Relaxed structures: amorphous Ni50B40W10

A learned potential made each cell by melting and quenching, and DFT then relaxed it at 0 K.

A cell of the glass, with its volume free (40 B, 50 Ni and 10 W atoms), relaxed in r2SCAN:
100
Lattice="9.7271 0 0 0 9.7271 0 0 0 9.7271" pbc="T T T"
B 5.643 5.852 0.115
B 1.25 2.952 0.329
B 0.047 5.85 0.338
Ni 0.324 0.211 0.438
W 4.418 9.713 0.378
W 7.291 9.697 0.445
Ni 2.112 8.151 0.544
Ni 9.081 2.464 0.749
B 4.071 5.161 0.874
Ni 2.221 5.844 0.973
B 4.815 2.129 1.086
B 2.292 0.323 1.164
Ni 3.101 3.417 1.23
Ni 7.049 7.098 1.153
Ni 4.375 7.122 1.267
Ni 6.806 2.581 1.453
Ni 8.202 4.88 1.581
B 8.869 8.601 1.608
Ni 0.716 4.313 1.671
B 5.746 8.539 1.748
B 3.436 1.39 1.863
Ni 5.811 4.993 1.941
Ni 0.079 6.735 2.112
Ni 8.586 0.854 2.443
W 1.278 1.939 2.442
B 2.517 7.204 2.442
Ni 3.454 8.977 2.628
B 8.772 3.018 2.673
W 5.639 0.76 2.898
B 7.128 6.245 2.932
W 0.893 9.005 2.856
Ni 3.696 5.389 2.985
Ni 7.486 8.529 3.058
B 2.14 4.019 3.17
B 1.624 5.806 3.185
B 7.361 2.213 3.45
Ni 3.743 2.686 3.491
Ni 5.234 7.604 3.584
B 8.688 5.843 3.666
B 5.129 4.059 3.847
Ni 7.363 4.212 3.827
B 5.683 5.673 3.856
Ni 0.185 4.263 3.992
B 7.585 0.604 4.18
Ni 2.489 0.731 4.349
Ni 9.266 1.962 4.541
B 1.717 2.791 4.517
Ni 2.707 7.62 4.529
Ni 0.353 6.888 4.63
B 4.176 9.069 4.68
B 4.467 1.113 4.839
Ni 5.853 2.488 4.844
Ni 2.312 5.14 5.006
B 1.164 9.019 4.982
W 7.265 6.841 5.076
Ni 8.896 9.072 5.144
Ni 6.154 9.268 5.149
B 8.941 5.293 5.49
Ni 5.631 4.806 5.623
W 3.469 2.996 6.043
Ni 7.51 1.195 6.103
Ni 7.942 3.568 6.147
Ni 1.037 0.877 6.26
W 4.725 7.494 6.427
Ni 3.643 0.347 6.493
W 0.756 3.602 6.458
B 4.006 5.371 6.6
B 2.686 6.579 6.562
Ni 1.388 8.122 6.641
B 7.479 8.638 6.603
B 9.114 1.838 6.846
B 2.375 4.94 7.048
Ni 8.905 7.121 7.048
B 8.813 5.112 7.23
Ni 5.882 2.883 7.31
B 6.84 7.048 7.346
B 2.3 1.832 7.476
W 5.999 0.223 7.718
B 4.261 4.017 7.834
Ni 9.009 9.638 7.833
Ni 5.795 5.392 7.863
B 7.456 4.09 7.977
B 2.746 7.742 8.095
B 4.124 8.829 8.071
Ni 1.206 6.296 8.326
Ni 0.612 1.918 8.449
B 7.56 8.309 8.402
Ni 2.342 0.071 8.526
Ni 4.028 1.92 8.465
Ni 7.794 2.08 8.501
B 0.89 8.447 8.53
Ni 2.338 3.697 8.595
Ni 3.664 5.964 8.723
Ni 9.65 4.242 8.954
Ni 7.832 5.813 8.952
Ni 5.707 7.628 8.951
B 5.876 1.707 9.439
Ni 5.229 3.785 9.61
Ni 9.168 7.727 9.587
B 7.644 3.771 9.699

A cell of the glass, with its volume free (40 B, 50 Ni and 10 W atoms), relaxed in r2SCAN:
100
Lattice="9.7572 0 0 0 9.7572 0 0 0 9.7572" pbc="T T T"
B 9.559 9.545 0.208
W 6.165 3.61 0.384
B 5.689 1.257 0.507
Ni 3.699 2.17 0.487
Ni 0.903 7.714 0.481
Ni 0.54 1.762 0.645
B 0.111 3.813 0.656
Ni 7.822 1.672 0.779
Ni 3.815 4.886 0.911
B 7.83 9.463 0.859
Ni 8.173 5.061 1.196
Ni 3.26 7.354 1.281
Ni 5.77 8.418 1.251
B 5.854 5.393 1.717
B 4.616 0.529 1.76
W 1.299 5.411 1.888
W 2.332 0.099 1.992
B 7.676 8.248 2.047
Ni 2.047 2.874 2.159
Ni 9.442 9.543 2.216
B 4.939 4.024 2.338
Ni 5.683 2.128 2.379
Ni 9.347 3.277 2.423
Ni 9.071 6.915 2.386
Ni 7.038 0.251 2.727
B 0.638 1.508 2.743
B 3.703 1.755 2.727
B 3.161 4.396 2.74
B 7.767 2.102 2.821
Ni 6.573 6.821 2.914
Ni 1.406 7.767 3.06
B 3.4 8.101 3.136
W 6.985 4.164 3.338
B 9.239 5.054 3.342
B 5.121 5.501 3.543
Ni 3.207 6.144 3.618
B 4.844 7.372 3.813
W 4.652 9.747 3.915
B 8.075 6.114 4.041
Ni 4.235 3.372 4.11
Ni 8.148 8.312 4.166
B 2.425 9.125 4.191
W 2.19 1.588 4.418
Ni 9.335 2.026 4.409
W 1.46 4.306 4.369
Ni 6.769 1.903 4.627
B 6.778 9.65 4.695
Ni 0.485 9.389 4.795
Ni 0.173 6.673 4.855
B 8.313 0.467 5.329
Ni 8.724 4.543 5.32
Ni 6.291 5.628 5.278
B 2.073 6.303 5.382
Ni 3.498 7.79 5.394
Ni 6 8.029 5.427
B 6.711 3.675 5.544
B 3.255 0.013 5.64
B 8.009 6.808 5.607
B 2.927 3.229 5.758
Ni 3.656 5.095 5.864
Ni 4.345 1.716 5.983
B 9.755 1.038 6.178
Ni 6.544 0.489 6.596
B 6.167 2.441 6.618
Ni 8.254 2.476 6.627
Ni 0.95 2.834 6.622
Ni 1.399 7.957 6.736
Ni 1.875 0.602 6.893
B 6.843 6.829 6.92
W 8.456 8.533 6.854
Ni 1.15 5.454 6.99
B 2.946 6.67 6.959
B 9.382 4.119 7.167
Ni 4.32 9.296 7.288
Ni 8.472 5.851 7.43
Ni 4.964 6.828 7.41
W 6.055 4.402 7.62
B 6.306 8.39 7.587
Ni 3.111 2.926 7.673
B 0.23 7.061 8.078
Ni 9.445 1.025 8.235
B 3.325 1.022 8.322
Ni 5.197 1.899 8.319
B 7.234 2.057 8.345
Ni 3.379 5.278 8.312
B 0.269 8.751 8.466
B 1.594 1.943 8.575
Ni 3 7.671 8.674
Ni 8.579 3.493 8.885
Ni 6.703 0.03 8.978
B 4.322 3.722 9.025
B 5.126 8.049 9.037
B 7.502 5.298 9.105
Ni 1.805 0.036 9.255
Ni 0.154 5.559 9.353
Ni 1.838 3.769 9.49
W 8.135 7.576 9.545
B 2.209 6.065 9.697
Ni 5.793 6.264 9.712
Ni 4.147 9.612 9.729

A cell of the glass, with its volume free (40 B, 50 Ni and 10 W atoms), relaxed in r2SCAN:
100
Lattice="9.7185 0 0 0 9.7185 0 0 0 9.7185" pbc="T T T"
Ni 8.016 6.403 0.079
Ni 6.306 8.757 0.145
W 0.432 0.412 0.294
Ni 7.78 3.986 0.294
W 7.703 1.465 0.396
B 2.421 8.649 0.421
Ni 4.31 7.244 0.715
Ni 2.936 1.035 0.823
W 0.859 7.111 0.839
Ni 0.228 3.002 0.911
B 1.279 4.823 0.938
B 4.455 9.286 0.992
B 4.231 2.687 1.168
B 4.299 4.516 1.211
B 9.195 5.001 1.222
B 6.454 6.799 1.244
Ni 8.338 8.565 1.522
Ni 2.44 3.331 1.743
Ni 6.009 3.429 1.669
B 1.323 1.598 1.984
B 9.227 1.511 2.139
Ni 2.912 5.66 2.204
Ni 3.046 8.759 2.38
W 5.172 1.123 2.493
B 7.239 1.967 2.53
Ni 8.051 6.188 2.452
B 7.312 0.224 2.563
Ni 8.349 3.549 2.567
Ni 5.354 5.706 2.578
W 5.779 8.289 2.686
Ni 0.614 5.209 2.827
B 9.579 7.582 2.773
Ni 0.609 9.559 2.993
B 3.775 7.118 3.259
Ni 2.693 1.279 3.386
Ni 4.198 3.62 3.379
Ni 0.755 2.818 3.567
B 2.259 4.207 3.609
Ni 1.66 7.294 3.613
Ni 8.485 1.327 4.004
Ni 8.193 8.531 3.974
B 9.455 6.588 4.221
W 6.522 3.057 4.397
B 2.151 9.246 4.422
B 4.502 1.776 4.521
Ni 8.546 4.745 4.514
B 4.975 7.112 4.499
Ni 4.145 9.425 4.506
Ni 6.931 6.475 4.607
B 6.251 8.254 4.825
Ni 6.412 0.488 4.951
B 3.284 4.65 4.967
B 9.147 2.934 5.083
Ni 0.795 1.021 5.247
Ni 2.588 2.689 5.302
W 1.16 5.002 5.392
Ni 3.198 6.778 5.439
B 4.527 3.29 5.497
Ni 5.107 5.215 5.509
B 8.747 0.021 5.572
B 7.077 4.872 5.747
B 8.702 6.383 5.766
W 0.671 8.14 5.784
B 2.998 9.177 6.168
B 0.802 2.783 6.312
Ni 7.594 8.255 6.321
Ni 7.951 1.746 6.415
Ni 5.093 8.348 6.386
W 4.662 1.455 6.792
Ni 8.789 4.161 6.825
B 6.482 0.218 6.967
Ni 3.271 4.239 7.011
B 0.099 0.393 7.092
Ni 6.252 3.575 7.067
B 2.553 7.796 7.16
Ni 2.018 0.948 7.325
Ni 6.55 6.161 7.345
B 1.238 4.024 7.503
Ni 1.556 6.134 7.531
Ni 8.95 6.686 7.654
B 4.969 4.894 7.836
Ni 4.105 6.579 7.833
B 6.505 1.657 8.104
Ni 8.191 9.692 8.149
Ni 9.641 2.189 8.165
B 7.759 2.93 8.308
B 5.613 7.766 8.279
B 7.382 7.825 8.347
Ni 0.972 8.483 8.263
B 7.711 4.91 8.362
W 3.799 9.12 8.493
B 3.38 1.688 8.613
Ni 2.021 2.989 9.029
Ni 4.473 3.383 8.979
Ni 0.14 4.847 8.979
B 2.57 7.285 9.009
B 8.937 8.171 9.342
Ni 2.851 5.266 9.511
Ni 5.169 1.244 9.608
Ni 5.76 5.347 9.665

A cell of the glass, with its volume free (40 B, 50 Ni and 10 W atoms), relaxed in r2SCAN:
100
Lattice="9.7545 0 0 0 9.7545 0 0 0 9.7545" pbc="T T T"
B 1.115 7.333 0.026
W 8.347 0.627 0.215
Ni 5.083 7.2 0.197
Ni 5.744 3.463 0.486
B 4.695 5.292 0.49
Ni 7.011 5.589 0.479
Ni 8.622 7.544 0.538
Ni 2.873 1.936 0.9
Ni 2.378 5.654 0.908
Ni 2.851 7.912 0.899
Ni 6.402 9.121 1.002
Ni 9.723 5.344 1.16
B 6.795 7.269 1.483
Ni 0.561 2.219 1.637
B 1.937 3.773 1.632
B 3.127 9.748 1.622
W 0.757 9.27 1.658
W 7.996 3.396 1.806
Ni 3.924 4.084 1.923
B 8.165 9.248 2.038
Ni 4.844 1.149 2.053
B 8.881 1.118 2.341
Ni 5.612 5.94 2.381
Ni 4.622 8.484 2.457
B 5.816 3.122 2.648
B 9.102 7.867 2.648
Ni 8.144 6.104 2.742
B 2.261 5.115 2.835
Ni 7.02 1.073 2.887
Ni 1.086 6.935 2.897
B 2.544 8.465 2.879
B 4.094 2.511 3.195
Ni 0.592 4.111 3.225
Ni 3.428 6.599 3.241
Ni 2.614 0.85 3.376
B 6.762 4.477 3.397
Ni 6.892 8.223 3.358
B 2.611 3.465 3.518
B 5.471 9.727 3.709
B 8.454 4.435 3.883
Ni 8.972 9.511 3.899
Ni 9.027 2.259 3.962
B 5.193 7.127 3.991
B 1.319 2.379 4.105
W 4.717 4.427 4.321
B 8.684 7.484 4.358
B 0.939 0.72 4.49
Ni 5.452 1.852 4.5
Ni 3.572 8.621 4.672
Ni 2.318 5.071 4.866
Ni 9.723 5.896 4.966
W 6.932 6.213 5.129
Ni 3.138 2.447 5.211
Ni 0.83 8.225 5.242
Ni 7.258 3.615 5.295
B 9.427 3.911 5.26
B 4.045 0.588 5.421
B 9.549 0.21 5.694
Ni 5.926 9.545 5.681
Ni 7.869 1.36 5.998
B 5.142 3.084 6.047
W 4.275 6.571 5.963
Ni 0.473 2.112 6.053
B 1.786 6.527 6.086
Ni 8.132 8.425 6.142
Ni 2.202 0.317 6.243
B 5.714 4.685 6.367
B 6.16 7.773 6.602
B 2.381 8.027 6.613
B 8.687 3.318 6.794
Ni 3.63 4.303 6.825
W 1.047 4.587 7.015
B 7.338 4.896 7
Ni 4.661 1.517 7.127
Ni 4.128 8.868 7.213
B 6.596 0.999 7.379
Ni 9.501 0.211 7.576
Ni 6.594 3.099 7.611
W 0.213 7.143 7.63
Ni 2.349 2.449 7.697
Ni 7.421 6.74 7.922
B 0.227 2.599 7.999
B 5.201 7.32 7.994
B 3.02 0.722 8.254
Ni 5.464 5.335 8.296
W 3.004 6.438 8.3
Ni 6.447 8.987 8.259
B 8.342 8.562 8.429
Ni 2.041 8.808 8.508
W 8.653 4.563 8.739
B 4.085 2.06 9.039
B 0.95 5.648 9.111
Ni 1.06 1.148 9.228
Ni 6.027 1.353 9.23
B 0.166 8.818 9.24
Ni 3.545 3.967 9.254
B 7.477 2.711 9.472
B 9.247 2.59 9.636
Ni 1.202 3.687 9.555
Ni 4.166 9.708 9.646

A cell of the glass, with its volume free (40 B, 50 Ni and 10 W atoms), relaxed in r2SCAN:
100
Lattice="9.7244 0 0 0 9.7244 0 0 0 9.7244" pbc="T T T"
B 4.679 4 0.329
Ni 2.898 4.915 0.266
Ni 5.895 5.744 0.338
Ni 5.191 2 0.522
B 0.992 0.551 0.772
Ni 2.853 1.068 0.826
Ni 9.146 3.999 1.012
B 1.853 6.537 1.028
Ni 4.541 9.214 1.024
B 5.915 7.675 1.125
B 9.429 1.815 1.208
B 7.752 5.549 1.16
Ni 1.919 8.54 1.24
B 1.102 5.006 1.308
B 7.774 0.798 1.444
B 3.613 2.94 1.47
Ni 6.67 3.839 1.452
Ni 4.003 6.891 1.464
Ni 1.593 3.044 1.725
W 9.474 6.805 1.744
B 6.067 0.356 1.95
Ni 7.494 8.499 2.097
B 6.372 2.067 2.243
B 8.054 2.624 2.222
Ni 9.568 0.085 2.305
Ni 4.552 4.672 2.268
B 3.213 9.441 2.53
Ni 4.472 1.403 2.851
Ni 2.107 5.839 2.99
B 3.081 7.764 2.999
W 6.431 6.19 3.098
Ni 8.407 4.616 3.177
Ni 2.042 1.045 3.253
Ni 9.636 2.31 3.351
B 4.187 6.381 3.44
Ni 3.156 3.396 3.533
W 5.175 8.52 3.474
W 7.422 0.818 3.75
B 1.216 3.882 3.702
Ni 1.301 8.411 3.673
Ni 6.169 3.258 3.916
B 8.93 8.774 3.894
B 0.377 5.393 4.115
Ni 8.719 6.835 4.189
B 7.265 8.142 4.246
B 0.239 0.506 4.47
B 3.5 1.769 4.582
Ni 4.603 5.023 4.925
B 1.201 6.849 4.897
Ni 3.211 7.424 4.983
Ni 1.664 2.446 5.139
Ni 9.382 3.806 5.244
Ni 5.317 1.191 5.316
B 8.938 1.856 5.269
Ni 2.157 4.999 5.324
B 6.336 9.067 5.364
B 7.17 2.455 5.505
B 4.598 8.957 5.699
Ni 2.822 0.34 5.79
W 7.129 5.024 5.786
Ni 0.165 8.514 5.777
B 5.617 3.368 5.951
Ni 9.652 5.955 6.166
Ni 5.337 6.972 6.227
Ni 7.865 0.434 6.264
Ni 7.662 7.679 6.377
Ni 3.738 2.705 6.458
B 3.559 6.117 6.521
Ni 0.49 0.979 6.61
Ni 1.762 7.064 6.92
Ni 8.454 2.636 7.15
W 1.37 3.686 7.313
B 8.966 4.515 7.272
Ni 3.61 8.332 7.28
Ni 5.986 9.216 7.305
B 2.208 1.531 7.464
Ni 6.113 2.184 7.594
B 8.223 6.12 7.553
B 9.448 7.526 7.595
B 9.027 9.217 7.648
W 4.824 4.72 7.73
B 6.476 6.297 7.81
B 2.621 5.472 7.867
W 4.182 0.739 8.218
B 7.689 0.669 8.167
Ni 1.529 9.386 8.433
B 9.343 3.585 8.749
Ni 7.599 4.64 8.797
Ni 3.158 2.85 8.936
W 0.485 5.838 8.899
Ni 5.231 7.667 8.936
Ni 0.754 1.92 9.103
Ni 2.732 7.073 9.103
B 6.091 3.422 9.191
B 3.25 8.876 9.326
W 7.892 7.418 9.382
Ni 7.788 2.202 9.583
B 1.217 3.799 9.613
Ni 9.007 9.713 9.628
Ni 6.6 9.707 9.664

A cell of the glass, with its volume free (40 B, 50 Ni and 10 W atoms), relaxed in r2SCAN:
100
Lattice="9.7331 0 0 0 9.7331 0 0 0 9.7331" pbc="T T T"
B 5.695 5.158 0.028
Ni 0.002 7.44 0.03
W 7.504 8.911 0.038
B 2.008 8.105 0.09
Ni 5.019 0.852 0.167
B 9.004 2.852 0.221
W 4 6.673 0.357
Ni 2.132 4.675 0.642
B 5.35 8.64 0.647
B 4.109 4.416 0.681
Ni 9.499 4.836 0.769
Ni 7.586 6.256 0.999
B 2.685 1.182 1.112
Ni 1.035 9.477 1.203
Ni 8.681 0.932 1.335
B 6.065 2.082 1.281
Ni 7.64 3.353 1.514
Ni 3.585 9.006 1.588
Ni 0.99 2.691 1.705
Ni 4.022 2.582 1.86
Ni 5.747 4.702 2.002
Ni 6.299 0.13 2.129
W 1.524 6.933 2.062
Ni 5.769 7.349 2.102
B 1.297 4.731 2.546
B 8.736 5.646 2.541
W 8.712 8.112 2.456
B 9.286 3.942 2.596
Ni 3.382 5.093 2.575
B 3.767 7.089 2.725
B 0.049 0.389 2.921
Ni 2.235 0.82 3.113
B 7.178 6.208 3.101
Ni 6.207 2.407 3.238
B 2.654 8.362 3.247
Ni 8.678 2.107 3.345
B 4.585 3.757 3.517
Ni 4.609 8.558 3.937
B 6.373 0.304 4.061
Ni 0.139 6.123 4.131
B 0.67 1.552 4.157
Ni 0.704 3.667 4.213
W 5.206 5.882 4.234
Ni 6.901 8.047 4.158
Ni 0.87 8.651 4.216
W 7.788 4.333 4.309
B 2.277 2.413 4.445
W 4.348 1.319 4.498
Ni 8.445 0.046 4.615
B 2.846 9.18 4.697
Ni 2.925 4.438 4.881
Ni 2.83 6.965 4.889
B 7.098 1.751 4.968
B 8.824 7.762 4.962
B 7.479 6.476 5.082
W 5.432 3.515 5.562
Ni 9.15 2.01 5.697
Ni 1.912 0.85 5.812
B 3.366 2.706 5.799
B 0.815 5.089 5.81
Ni 6.186 0.035 6.035
B 9.326 3.896 6.035
B 6.582 5.363 6.03
B 1.907 8.554 6.191
B 9.529 8.91 6.19
B 3.991 5.82 6.29
Ni 0.677 7.056 6.277
Ni 3.851 8.876 6.313
Ni 5.739 7.225 6.356
B 2.214 5.692 6.529
Ni 8.483 5.551 6.669
Ni 6.904 2.105 6.952
W 1.627 3.26 6.955
B 7.213 4.022 6.985
B 0.363 1.313 7.289
Ni 8.352 0.314 7.431
W 4.267 1.378 7.37
B 3.99 3.509 7.421
Ni 5.39 5.01 7.65
Ni 8.506 7.704 7.633
B 6.791 8.611 7.589
B 2.028 1.163 7.866
Ni 8.989 3.031 7.903
B 4.458 6.818 7.864
Ni 2.562 7.481 7.909
Ni 0.841 9.149 7.898
B 6.308 0.548 8.144
Ni 3.094 5.104 8.197
Ni 0.61 5.391 8.285
Ni 4.965 8.692 8.405
Ni 6.407 6.832 8.793
B 8.479 6.158 8.884
Ni 7.448 4.48 8.977
Ni 2.841 0.037 9.192
Ni 0.589 1.494 9.289
Ni 2.871 2.601 9.319
B 0.897 3.532 9.263
Ni 7.33 1.792 9.371
Ni 5.308 3.2 9.401
B 1.801 6.423 9.528
